Relaxed structures: Pa-3 RuS2(100) on F-43m CuBr(100)

1 cell of RuS2(100) on 2 of CuBr(100), with [001] along [001]; the film is strained by +0.1% and +0.1% in the plane and +0.1% along its normal. The learned potential PET-MAD placed the film on the substrate, for up to three pairs of terminations. DFT then relaxed up to 6 Å on each side of the interface, with the rest of the substrate held and the rest of the film rigid, and the same atoms of each slab alone.

The interface (16 Br, 16 Cu, 16 Ru and 32 S atoms), relaxed in r2SCAN+rVV10:
80
Lattice="3.9765 3.9765 0 -3.9765 3.9765 0 0 0 56" pbc="T T F"
Br -1.724 3.981 6.631
Br 1.783 3.982 6.645
Cu -3.946 3.954 7.12
Cu 1.966 1.979 8.008
Cu 1.96 5.986 8.011
Br -0.011 1.989 9.55
Br -0.012 5.964 9.553
Cu 0 0 10.948
Cu 0 3.977 10.948
Br -1.988 3.977 12.354
Br 1.988 3.976 12.354
Cu -1.988 1.988 13.76
Cu 1.988 1.988 13.76
Br 0 1.988 15.166
Br 0 5.965 15.166
Cu 0 0 16.572
Cu 0 3.977 16.572
Br -1.988 3.977 17.978
Br 1.988 3.976 17.978
Cu -1.988 1.988 19.384
Cu 1.988 1.988 19.384
Br 0 1.988 20.79
Br 0 5.965 20.79
Cu -3.835 3.975 22.206
Cu -0.078 3.975 22.186
Br 2.002 4.061 23.482
Br -1.946 3.913 23.701
Cu 1.963 2.131 24.894
Cu 1.951 5.843 25.258
Br 0.103 1.648 26.385
Br -0.143 6.137 26.407
Cu 1.03 3.855 26.547
S -1.43 3.586 28.486
S 1.693 4.471 28.552
Ru -0.354 1.584 29.138
Ru -0.315 5.507 29.144
S 1.678 2.652 29.707
S -3.188 3.571 29.692
S -1.172 1.603 31.244
S -0.289 4.691 31.244
Ru -2.271 3.594 31.887
Ru 1.707 3.592 31.886
S 0.618 1.604 32.522
S -0.282 6.481 32.521
S -1.375 3.596 34.062
S 1.714 4.489 34.064
Ru -0.278 1.61 34.691
Ru -0.277 5.585 34.692
S 1.709 2.707 35.322
S -3.156 3.599 35.321
S -1.167 1.61 36.874
S -0.278 4.694 36.874
Ru -2.264 3.595 37.503
Ru 1.714 3.598 37.504
S 0.617 1.607 38.132
S -0.275 6.475 38.133
S -1.375 3.596 39.685
S 1.714 4.489 39.687
Ru -0.278 1.61 40.314
Ru -0.277 5.585 40.315
S 1.709 2.707 40.945
S -3.156 3.599 40.944
S -1.167 1.61 42.497
S -0.278 4.694 42.497
Ru -2.264 3.595 43.126
Ru 1.714 3.598 43.127
S 0.617 1.607 43.755
S -0.275 6.475 43.756
S -1.363 3.589 45.299
S 1.709 4.496 45.299
Ru -0.267 1.596 45.938
Ru -0.285 5.59 45.939
S 1.693 2.692 46.578
S -3.165 3.576 46.578
S -1.223 1.546 48.143
S -0.331 4.63 48.143
Ru -2.366 3.536 48.645
Ru 1.66 3.486 48.646
S 0.574 1.556 49.345
S -0.324 6.427 49.347

The strained slab of Pa-3 RuS2(100) alone (16 Ru and 32 S atoms), relaxed in r2SCAN+rVV10:
48
Lattice="3.9765 3.9765 0 -3.9765 3.9765 0 0 0 34.56" pbc="T T F"
S -1.396 3.556 6.853
S 1.683 4.452 6.855
Ru -0.38 1.548 7.55
Ru -0.324 5.47 7.551
S 1.662 2.645 8.057
S -3.203 3.536 8.056
S -1.184 1.585 9.614
S -0.285 4.664 9.614
Ru -2.274 3.58 10.255
Ru 1.709 3.575 10.256
S 0.617 1.589 10.895
S -0.283 6.464 10.896
S -1.373 3.583 12.433
S 1.716 4.477 12.435
Ru -0.276 1.598 13.062
Ru -0.275 5.573 13.063
S 1.711 2.695 13.693
S -3.154 3.587 13.692
S -1.165 1.598 15.245
S -0.276 4.681 15.244
Ru -2.262 3.583 15.874
Ru 1.716 3.585 15.875
S 0.619 1.594 16.503
S -0.273 6.463 16.504
S -1.373 3.583 18.056
S 1.716 4.477 18.058
Ru -0.276 1.598 18.685
Ru -0.275 5.573 18.686
S 1.711 2.695 19.316
S -3.154 3.587 19.315
S -1.165 1.598 20.868
S -0.276 4.681 20.867
Ru -2.262 3.583 21.497
Ru 1.716 3.585 21.498
S 0.619 1.594 22.126
S -0.273 6.463 22.127
S -1.361 3.577 23.669
S 1.711 4.484 23.67
Ru -0.265 1.583 24.309
Ru -0.283 5.577 24.31
S 1.696 2.679 24.949
S -3.163 3.563 24.949
S -1.221 1.534 26.514
S -0.329 4.618 26.514
Ru -2.364 3.524 27.016
Ru 1.662 3.474 27.017
S 0.576 1.543 27.715
S -0.322 6.415 27.718

The interface (16 Br, 16 Cu, 16 Ru and 32 S atoms), relaxed in r2SCAN+rVV10:
80
Lattice="3.9765 3.9765 0 -3.9765 3.9765 0 0 0 60.48" pbc="T T F"
Br 1.957 3.978 7.709
Cu 1.988 2.698 9.622
Cu 1.988 5.256 9.624
Br -0.003 1.989 10.799
Br -0.004 5.969 10.798
Cu -0.002 0.002 12.197
Cu 0.003 3.979 12.194
Br -1.988 3.977 13.615
Br 1.988 3.976 13.615
Cu -1.988 1.988 15.021
Cu 1.988 1.988 15.021
Br 0 1.988 16.427
Br 0 5.965 16.427
Cu 0 0 17.833
Cu 0 3.977 17.833
Br -1.988 3.977 19.239
Br 1.988 3.976 19.239
Cu -1.988 1.988 20.645
Cu 1.988 1.988 20.645
Br 0 1.988 22.051
Br 0 5.965 22.051
Cu 0 0 23.457
Cu 0 3.977 23.457
Br -1.982 4.05 24.834
Br 1.99 4.048 24.856
Cu -1.885 2.131 26.28
Cu 2.076 2.1 26.293
Br 0.074 1.793 27.604
Br 0.081 5.89 27.62
Cu -0.015 2.419 29.835
Cu -0.51 6.205 29.868
Br -1.8 4.025 30.021
S -0.467 7.035 31.847
S 0.487 2.135 31.898
Ru -2.48 4.109 32.506
Ru 1.514 4.078 32.556
S -1.377 2.13 33.066
S -0.473 5.193 33.091
S 1.54 3.255 34.633
S -3.328 4.148 34.623
Ru -0.447 2.165 35.26
Ru -0.452 6.145 35.258
S -1.543 4.152 35.9
S 1.541 5.06 35.905
S 0.445 2.174 37.44
S -0.442 7.044 37.442
Ru -2.435 4.165 38.069
Ru 1.543 4.163 38.07
S -1.336 2.177 38.699
S -0.447 5.262 38.7
S 1.542 3.272 40.252
S -3.324 4.164 40.252
Ru -0.444 2.173 40.881
Ru -0.442 6.152 40.882
S -1.539 4.161 41.51
S 1.545 5.053 41.511
S 0.445 2.174 43.063
S -0.442 7.044 43.065
Ru -2.435 4.165 43.692
Ru 1.543 4.163 43.693
S -1.336 2.177 44.322
S -0.447 5.262 44.323
S 1.542 3.272 45.875
S -3.324 4.164 45.875
Ru -0.444 2.173 46.504
Ru -0.442 6.152 46.505
S -1.539 4.161 47.133
S 1.545 5.053 47.134
S 0.457 2.167 48.677
S -0.447 7.05 48.677
Ru -2.423 4.15 49.316
Ru 1.535 4.168 49.317
S -1.345 2.154 49.956
S -0.463 5.246 49.956
S 1.49 3.208 51.521
S -3.38 4.101 51.521
Ru -0.546 2.114 52.023
Ru -0.497 6.041 52.024
S -1.583 4.11 52.723
S 1.496 5.005 52.725
